Relaxed structures from a DFT study of Ta(NMe2)5 adsorbed on 4H-SiC(0001), with one H on each top Si atom

They can include metastable forms and reference structures, such as a clean host or a free molecule. Learned potentials proposed many of the starting structures, and made any amorphous part.

A slab (C58H54N5Si48Ta), relaxed in r2SCAN+rVV10 with the first 36 atoms held:
166
Lattice="10.6518 0 0 -5.3259 9.2248 0 0 0 35" pbc="T T F"
H 0 0 5
H 5.326 0 5
H 2.663 1.537 5
H 7.989 1.537 5
H 0 3.075 5
H 5.326 3.075 5
H -2.663 4.612 5
H 2.663 4.612 5
H 0 6.15 5
H 5.326 6.15 5
H -2.663 7.687 5
H 2.663 7.687 5
C 0 0 6.098
C 5.326 0 6.098
C 2.663 1.537 6.098
C 7.989 1.537 6.098
C 0 3.075 6.098
C 5.326 3.075 6.098
C -2.663 4.612 6.098
C 2.663 4.612 6.098
C 0 6.15 6.098
C 5.326 6.15 6.098
C -2.663 7.687 6.098
C 2.663 7.687 6.098
Si 3.551 0 6.729
Si 8.877 0 6.729
Si 0.888 1.537 6.729
Si 6.213 1.537 6.729
Si -1.775 3.075 6.729
Si 3.551 3.075 6.729
Si 0.888 4.612 6.729
Si 6.213 4.612 6.729
Si -1.775 6.15 6.729
Si 3.551 6.15 6.729
Si -4.438 7.687 6.729
Si 0.888 7.687 6.729
C 3.551 0 8.617
C 8.877 0 8.617
C 0.888 1.537 8.617
C 6.214 1.537 8.617
C -1.775 3.075 8.617
C 3.551 3.075 8.617
C 0.888 4.612 8.617
C 6.214 4.612 8.617
C -1.775 6.15 8.617
C 3.551 6.15 8.617
C -4.438 7.687 8.617
C 0.888 7.687 8.617
Si 0.001 0 9.246
Si 5.326 0 9.246
Si 2.663 1.537 9.246
Si 7.989 1.537 9.246
Si 0 3.075 9.246
Si 5.326 3.075 9.246
Si -2.663 4.612 9.246
Si 2.663 4.612 9.246
Si 0 6.15 9.246
Si 5.326 6.149 9.246
Si -2.663 7.687 9.246
Si 2.663 7.687 9.246
C 0.001 0 11.129
C 5.326 0 11.13
C 2.663 1.537 11.129
C 7.989 1.537 11.13
C 0 3.075 11.129
C 5.326 3.075 11.13
C -2.663 4.612 11.129
C 2.663 4.612 11.129
C 0 6.15 11.129
C 5.326 6.149 11.129
C -2.663 7.687 11.13
C 2.663 7.687 11.129
Si 1.775 0 11.766
Si 7.101 -0.001 11.765
Si -0.888 1.538 11.764
Si 4.438 1.538 11.764
Si 1.776 3.074 11.762
Si 7.101 3.075 11.764
Si -0.888 4.612 11.764
Si 4.438 4.612 11.765
Si -3.55 6.149 11.764
Si 1.775 6.15 11.764
Si -0.887 7.687 11.764
Si 4.439 7.687 11.762
C 1.775 -0.001 13.661
C -0.888 1.539 13.656
C 4.438 1.538 13.656
C 1.776 3.074 13.652
C 7.101 3.075 13.657
C -0.887 4.613 13.657
C 4.438 4.613 13.659
C -3.549 6.149 13.655
C 1.776 6.15 13.656
C -0.887 7.687 13.655
C 4.44 7.687 13.652
C 1.775 9.223 13.659
Si 5.324 0.001 14.273
Si 10.648 0.001 14.274
Si 2.663 1.538 14.274
Si 7.988 1.537 14.271
Si 0.002 3.076 14.271
Si 5.326 3.075 14.275
Si -2.663 4.612 14.274
Si 2.661 4.611 14.272
Si 0.001 6.15 14.273
Si 5.327 6.152 14.27
Si -2.661 7.685 14.274
Si 2.667 7.685 14.273
H 5.313 0.007 15.763
H 10.63 0.003 15.763
H 2.662 1.545 15.766
H 7.984 1.537 15.762
H 0.013 3.081 15.761
H 5.327 3.075 15.768
H 2.65 4.603 15.761
H 7.988 4.612 15.767
H 0.001 6.149 15.765
H 5.333 6.157 15.76
H -2.65 7.676 15.763
H 2.686 7.679 15.763
H 9.228 2.325 17.573
H 4.088 5.338 17.574
H 0.991 7.829 17.578
H -3.662 9.059 17.579
H 7.227 0.123 17.655
H 6.085 7.538 17.663
H 2.625 6.217 18.045
H 0.038 1.449 18.052
C -3.965 8.236 18.248
C 1.298 8.653 18.242
C -0.823 1.994 18.433
C 3.484 5.671 18.431
H -3.036 7.724 18.55
H 0.371 9.17 18.544
H 7.252 2.206 18.827
H 6.059 5.458 18.835
H -0.467 2.907 18.935
H 3.124 4.76 18.933
N 9.042 1.169 19.326
N 4.268 6.496 19.328
N 2.035 8.173 19.383
N -4.702 8.717 19.388
H 1.776 1.271 19.543
H 0.882 6.394 19.539
C 7.842 1.902 19.704
C 5.465 5.762 19.711
Ta 3.992 8.445 19.874
C 1.23 7.242 20.149
C 1.428 0.424 20.154
H 8.112 2.825 20.24
H 5.193 4.839 20.245
H 7.204 1.302 20.353
H 6.102 6.362 20.361
H 0.334 7.742 20.547
H -3.002 9.15 20.554
H 0.865 0.832 20.995
H 1.792 6.835 20.992
N 3.989 8.446 21.853
H 9.166 1.308 22.048
H 4.137 6.358 22.051
C 9.219 0.416 22.67
C 4.081 7.251 22.672
H 8.325 0.387 23.31
H 10.093 0.511 23.331
H 3.204 7.157 23.328
H 4.971 7.282 23.316

A slab (C58H54N5Si48Ta), relaxed in r2SCAN+rVV10 with the first 36 atoms held:
166
Lattice="10.6518 0 0 -5.3259 9.2248 0 0 0 35" pbc="T T F"
H 0 0 5
H 5.326 0 5
H 2.663 1.537 5
H 7.989 1.537 5
H 0 3.075 5
H 5.326 3.075 5
H -2.663 4.612 5
H 2.663 4.612 5
H 0 6.15 5
H 5.326 6.15 5
H -2.663 7.687 5
H 2.663 7.687 5
C 0 0 6.098
C 5.326 0 6.098
C 2.663 1.537 6.098
C 7.989 1.537 6.098
C 0 3.075 6.098
C 5.326 3.075 6.098
C -2.663 4.612 6.098
C 2.663 4.612 6.098
C 0 6.15 6.098
C 5.326 6.15 6.098
C -2.663 7.687 6.098
C 2.663 7.687 6.098
Si 3.551 0 6.729
Si 8.877 0 6.729
Si 0.888 1.537 6.729
Si 6.213 1.537 6.729
Si -1.775 3.075 6.729
Si 3.551 3.075 6.729
Si 0.888 4.612 6.729
Si 6.213 4.612 6.729
Si -1.775 6.15 6.729
Si 3.551 6.15 6.729
Si -4.438 7.687 6.729
Si 0.888 7.687 6.729
C 3.551 0 8.617
C 8.877 0 8.617
C 0.888 1.537 8.617
C 6.214 1.538 8.617
C -1.775 3.075 8.617
C 3.551 3.075 8.617
C 0.888 4.612 8.617
C 6.214 4.612 8.617
C -1.775 6.15 8.617
C 3.551 6.15 8.617
C -4.438 7.687 8.617
C 0.888 7.687 8.617
Si 0.001 0 9.246
Si 5.327 0 9.246
Si 2.664 1.537 9.246
Si 7.989 1.538 9.246
Si 0 3.075 9.246
Si 5.327 3.075 9.246
Si -2.662 4.612 9.246
Si 2.664 4.612 9.246
Si 0.001 6.149 9.246
Si 5.327 6.15 9.246
Si -2.663 7.688 9.246
Si 2.664 7.687 9.246
C 0.001 0 11.13
C 5.327 0 11.129
C 2.664 1.537 11.129
C 7.989 1.538 11.129
C 0 3.075 11.129
C 5.327 3.075 11.13
C -2.662 4.612 11.129
C 2.664 4.612 11.129
C 0.001 6.15 11.129
C 5.327 6.15 11.13
C -2.663 7.688 11.129
C 2.664 7.687 11.129
Si 1.776 0 11.766
Si 7.102 0 11.764
Si -0.887 1.537 11.764
Si 4.44 1.537 11.763
Si 1.776 3.075 11.762
Si 7.103 3.075 11.764
Si -0.887 4.612 11.764
Si 4.439 4.613 11.765
Si -3.549 6.15 11.764
Si 1.776 6.15 11.764
Si -0.887 7.687 11.762
Si 4.439 7.687 11.764
C 1.776 0.001 13.661
C 7.103 0 13.656
C -0.888 1.537 13.655
C 4.441 1.537 13.655
C 1.776 3.074 13.652
C 7.103 3.075 13.657
C -0.886 4.613 13.658
C 4.438 4.613 13.659
C -3.548 6.15 13.655
C 1.776 6.15 13.656
C -0.888 7.688 13.651
C 4.439 7.687 13.655
Si 10.65 -0.001 14.274
Si 2.667 1.54 14.273
Si 7.989 1.538 14.274
Si 0.002 3.073 14.27
Si 5.327 3.076 14.271
Si -2.662 4.613 14.275
Si 2.661 4.61 14.273
Si 0.001 6.153 14.271
Si 5.329 6.151 14.272
Si -2.661 7.687 14.273
Si 2.664 7.686 14.273
Si 0.001 9.222 14.271
H 7.989 1.539 15.766
H 2.679 1.555 15.763
H 0.003 3.068 15.761
H 5.33 3.078 15.761
H -2.663 4.612 15.767
H 2.648 4.598 15.763
H -0.001 6.167 15.76
H 5.343 6.16 15.761
H -2.655 7.684 15.765
H 2.663 7.686 15.765
H 0 9.208 15.759
H 5.312 9.219 15.763
H 1.7 0.195 17.579
H 5.427 1.572 17.555
H 4.546 4.43 17.638
H -0.011 4.599 17.585
H 3.7 5.986 17.573
H 0.856 1.75 17.666
H 3.921 0.772 18.032
H 1.496 5.406 18.048
C 1.152 0.877 18.25
C 4.261 5.302 18.23
C 4.832 1.228 18.414
C 0.59 4.947 18.438
H 5.18 5.837 18.522
H 0.239 0.341 18.558
H -0.91 2.845 18.849
H 6.335 3.333 18.795
H 5.43 0.451 18.916
H -0.005 5.723 18.944
N 4.532 2.328 19.307
N 0.903 3.85 19.331
N 1.949 1.266 19.385
N 3.485 4.91 19.378
H 2.548 6.811 19.544
H -2.437 8.591 19.534
C 5.778 2.983 19.677
C -0.338 3.196 19.721
Ta 2.72 3.088 19.867
C 2.343 0.099 20.149
H 6.436 2.279 20.209
C 3.102 6.077 20.15
H 5.594 3.839 20.326
H -0.987 3.902 20.263
H -0.144 2.341 20.369
H 3.992 6.591 20.543
H -3.868 8.809 20.554
H 2.987 0.374 20.986
H 2.469 5.801 20.995
N 2.732 3.087 21.847
H 4.602 2.144 22.03
H 0.866 4.031 22.054
C 3.811 2.552 22.658
C 1.663 3.619 22.671
H 3.446 1.751 23.316
H 1.234 2.838 23.314
H 4.246 3.332 23.299
H 2.036 4.418 23.329

A slab (C58H54N5Si48Ta), relaxed in r2SCAN+rVV10 with the first 36 atoms held:
166
Lattice="10.6518 0 0 -5.3259 9.2248 0 0 0 35" pbc="T T F"
H 0 0 5
H 5.326 0 5
H 2.663 1.537 5
H 7.989 1.537 5
H 0 3.075 5
H 5.326 3.075 5
H -2.663 4.612 5
H 2.663 4.612 5
H 0 6.15 5
H 5.326 6.15 5
H -2.663 7.687 5
H 2.663 7.687 5
C 0 0 6.098
C 5.326 0 6.098
C 2.663 1.537 6.098
C 7.989 1.537 6.098
C 0 3.075 6.098
C 5.326 3.075 6.098
C -2.663 4.612 6.098
C 2.663 4.612 6.098
C 0 6.15 6.098
C 5.326 6.15 6.098
C -2.663 7.687 6.098
C 2.663 7.687 6.098
Si 3.551 0 6.729
Si 8.877 0 6.729
Si 0.888 1.537 6.729
Si 6.213 1.537 6.729
Si -1.775 3.075 6.729
Si 3.551 3.075 6.729
Si 0.888 4.612 6.729
Si 6.213 4.612 6.729
Si -1.775 6.15 6.729
Si 3.551 6.15 6.729
Si -4.438 7.687 6.729
Si 0.888 7.687 6.729
C 3.551 0 8.617
C 8.877 0 8.617
C 0.888 1.538 8.617
C 6.214 1.538 8.617
C -1.775 3.075 8.617
C 3.551 3.075 8.617
C 0.888 4.613 8.617
C 6.214 4.612 8.617
C -1.775 6.15 8.617
C 3.551 6.15 8.617
C -4.438 7.688 8.617
C 0.888 7.688 8.617
Si 0 0 9.246
Si 5.326 0 9.246
Si 2.663 1.538 9.246
Si 7.989 1.538 9.245
Si 0 3.075 9.246
Si 5.326 3.075 9.246
Si -2.663 4.613 9.246
Si 2.663 4.613 9.246
Si 0 6.15 9.246
Si 5.326 6.15 9.246
Si -2.663 7.688 9.246
Si 2.663 7.687 9.246
C 0 0.001 11.129
C 5.325 0.001 11.129
C 2.663 1.538 11.13
C 7.989 1.538 11.128
C 0 3.076 11.129
C 5.327 3.075 11.129
C -2.663 4.614 11.13
C 2.663 4.613 11.129
C 0.001 6.15 11.13
C 5.326 6.151 11.129
C -2.663 7.688 11.13
C 2.663 7.688 11.129
Si 1.775 0 11.764
Si 7.101 0.001 11.762
Si -0.887 1.538 11.764
Si 4.439 1.538 11.766
Si 1.775 3.075 11.764
Si 7.102 3.076 11.764
Si -0.887 4.613 11.764
Si 4.438 4.613 11.762
Si -3.551 6.151 11.765
Si 1.776 6.151 11.765
Si -0.887 7.688 11.764
Si 4.439 7.688 11.764
C 1.775 0.001 13.655
C 7.1 0.002 13.651
C -0.887 1.538 13.656
C 4.439 1.539 13.661
C 1.774 3.075 13.655
C 7.104 3.076 13.656
C -0.887 4.614 13.657
C 4.438 4.612 13.651
C -3.552 6.152 13.658
C 1.776 6.151 13.659
C -0.886 7.688 13.656
C 4.438 7.688 13.656
Si 0 0.001 14.272
Si 5.328 0.001 14.273
Si 2.661 1.538 14.274
Si 7.989 1.536 14.271
Si 0 3.076 14.274
Si 5.329 3.079 14.273
Si -2.663 4.615 14.271
Si 2.664 4.611 14.27
Si 5.322 6.148 14.273
Si 0.001 6.151 14.275
Si -2.661 7.69 14.273
Si 2.663 7.692 14.271
H -0.002 0.003 15.764
H 2.648 1.532 15.763
H 7.989 1.523 15.76
H 0 3.077 15.766
H 5.341 3.095 15.762
H -2.662 4.623 15.761
H 2.667 4.603 15.76
H 5.307 6.133 15.762
H -0.001 6.15 15.767
H -2.648 7.697 15.761
H 2.661 7.707 15.76
H 0.007 9.222 15.765
H 8.106 3.19 17.526
H 2.568 6.112 17.545
H 6.232 7.63 17.542
H 4.427 1.713 17.591
H 3.536 3.244 17.647
H 7.127 6.102 17.596
H 6.614 2.376 18.022
H 4.052 6.958 18.012
C 3.857 2.392 18.248
C -3.838 6.959 18.195
C 7.513 2.863 18.392
C 3.161 6.469 18.4
H -2.937 7.521 18.491
H 2.96 1.836 18.566
H -1.696 5.023 18.682
H 1.728 4.318 18.78
H 8.123 2.117 18.924
H 2.544 7.221 18.916
N 7.186 3.988 19.247
N 3.507 5.371 19.28
N 6.052 6.533 19.34
N 4.642 2.828 19.375
H 5.041 8.394 19.518
H 5.643 0.963 19.557
C -2.235 4.689 19.581
C 2.285 4.676 19.658
Ta 5.353 4.683 19.824
H -1.552 4.021 20.128
C 5.627 7.681 20.118
C 5.075 1.687 20.159
H 1.613 5.357 20.203
H -2.436 5.561 20.203
H 2.501 3.821 20.298
H -4.153 8.228 20.509
H 4.208 1.151 20.575
H 5.71 1.999 20.99
H 5.011 7.376 20.966
N 5.376 4.692 21.802
H 7.317 3.906 21.977
H 3.438 5.479 22.017
C 6.501 4.258 22.607
C 4.269 5.133 22.631
H 6.878 5.077 23.236
H 6.209 3.437 23.278
H 3.908 4.317 23.273
H 4.576 5.959 23.288

A slab (C58H54N5Si48Ta), relaxed in r2SCAN+rVV10 with the first 36 atoms held:
166
Lattice="10.6518 0 0 -5.3259 9.2248 0 0 0 35" pbc="T T F"
H 0 0 5
H 5.326 0 5
H 2.663 1.537 5
H 7.989 1.537 5
H 0 3.075 5
H 5.326 3.075 5
H -2.663 4.612 5
H 2.663 4.612 5
H 0 6.15 5
H 5.326 6.15 5
H -2.663 7.687 5
H 2.663 7.687 5
C 0 0 6.098
C 5.326 0 6.098
C 2.663 1.537 6.098
C 7.989 1.537 6.098
C 0 3.075 6.098
C 5.326 3.075 6.098
C -2.663 4.612 6.098
C 2.663 4.612 6.098
C 0 6.15 6.098
C 5.326 6.15 6.098
C -2.663 7.687 6.098
C 2.663 7.687 6.098
Si 3.551 0 6.729
Si 8.877 0 6.729
Si 0.888 1.537 6.729
Si 6.213 1.537 6.729
Si -1.775 3.075 6.729
Si 3.551 3.075 6.729
Si 0.888 4.612 6.729
Si 6.213 4.612 6.729
Si -1.775 6.15 6.729
Si 3.551 6.15 6.729
Si -4.438 7.687 6.729
Si 0.888 7.687 6.729
C 8.875 0.003 8.615
C 0.886 1.542 8.615
C 6.214 1.538 8.617
C -1.776 3.077 8.62
C 3.554 3.075 8.617
C 0.888 4.612 8.618
C 6.218 4.612 8.621
C -1.776 6.147 8.621
C 3.553 6.15 8.616
C -4.438 7.685 8.613
C 0.886 7.686 8.614
C -1.777 9.223 8.616
Si 0.002 0.001 9.234
Si 5.326 0 9.241
Si 2.661 1.538 9.241
Si 5.33 3.076 9.249
Si 2.665 4.612 9.244
Si -0.001 6.147 9.248
Si 5.329 6.148 9.246
Si -2.665 7.683 9.246
Si 2.661 7.689 9.237
Si 7.988 1.542 9.252
Si -0.003 3.079 9.254
Si -2.66 4.61 9.261
C 5.327 0.002 11.119
C 2.659 1.539 11.118
C 7.99 1.545 11.137
C -0.006 3.079 11.142
C 5.332 3.077 11.136
C 2.663 4.612 11.126
C -0.001 6.148 11.134
C 5.329 6.147 11.133
C -2.666 7.68 11.133
C 2.66 7.692 11.114
C -5.321 9.223 11.105
C -2.659 4.61 11.159
Si 1.775 0 11.746
Si 4.433 1.538 11.743
Si 1.78 6.154 11.747
Si -0.887 7.693 11.75
Si 4.435 7.694 11.733
Si 7.105 0.009 11.765
Si -0.882 1.526 11.761
Si 1.767 3.075 11.772
Si 7.104 3.075 11.801
Si -0.884 4.614 11.805
Si 4.435 4.611 11.762
Si 7.102 6.141 11.788
C 7.113 0.028 13.642
C 4.425 1.536 13.627
C 9.786 1.483 13.626
C 1.744 3.073 13.645
C 1.787 6.16 13.639
C -0.889 7.707 13.643
C 4.427 7.695 13.61
C -3.546 9.221 13.641
C 7.089 3.087 13.715
C -0.879 4.645 13.724
C 4.429 4.614 13.668
C 7.097 6.134 13.701
Si 5.346 0.023 14.225
Si 2.646 1.551 14.237
Si 2.635 4.598 14.242
Si 0.023 6.19 14.234
Si 5.296 6.176 14.232
Si -2.662 7.69 14.246
Si 2.661 7.714 14.232
Si 5.332 9.206 14.233
Si 5.302 3.057 14.252
Si 8.057 1.597 14.373
Si -0.103 3.027 14.387
Si -2.641 4.592 14.393
H -1.628 2.927 15.247
H 5.351 0.049 15.722
H 2.675 1.526 15.741
H 5.198 2.968 15.741
H 2.642 4.618 15.746
H 0.09 6.337 15.724
H 5.177 6.325 15.711
H -2.655 7.735 15.745
H 2.677 7.691 15.735
H 5.34 9.164 15.735
H 7.862 1.267 15.826
H 0.401 2.949 15.807
N -2.675 4.835 16.172
H -0.602 4.556 16.411
H 5.884 4.797 16.476
C -1.529 4.593 16.965
C 6.814 4.738 17.021
H -1.093 8.229 17.063
H 0.944 5.953 17.52
H -1.602 3.68 17.575
H 6.81 3.782 17.575
H -1.394 5.474 17.672
H -3.525 8.182 17.669
H 6.809 5.558 17.762
H 1.655 4.407 17.948
C -0.882 8.287 18.132
C 1.404 5.399 18.337
H 0.101 7.827 18.302
H 4.522 0.117 18.421
H 2.335 5.907 18.619
C -3.237 8.204 18.726
N -1.923 7.618 18.909
H 2.097 0.027 19.052
H -3.988 7.662 19.302
H 7.755 2.663 19.485
N 0.51 5.279 19.485
Ta -1.268 6.037 19.802
H -1.203 2.965 19.871
H 6.079 4.523 19.925
C 8.427 3.156 20.196
H 1.471 3.573 20.24
N -2.491 4.583 20.244
C 1.142 4.562 20.581
C 6.805 4.888 20.66
H 6.668 5.968 20.766
H 2.021 5.102 20.957
H -0.997 8.828 20.998
H 8.274 2.703 21.186
H 0.453 4.415 21.417
H 6.586 4.425 21.631
N -1.166 6.831 21.628
C -0.959 8.24 21.914
H 0.015 8.41 22.394
H -1.731 8.615 22.6
H -1.43 5.014 22.653
C -1.157 6.051 22.852
H -0.17 6.061 23.336
H -1.878 6.462 23.573
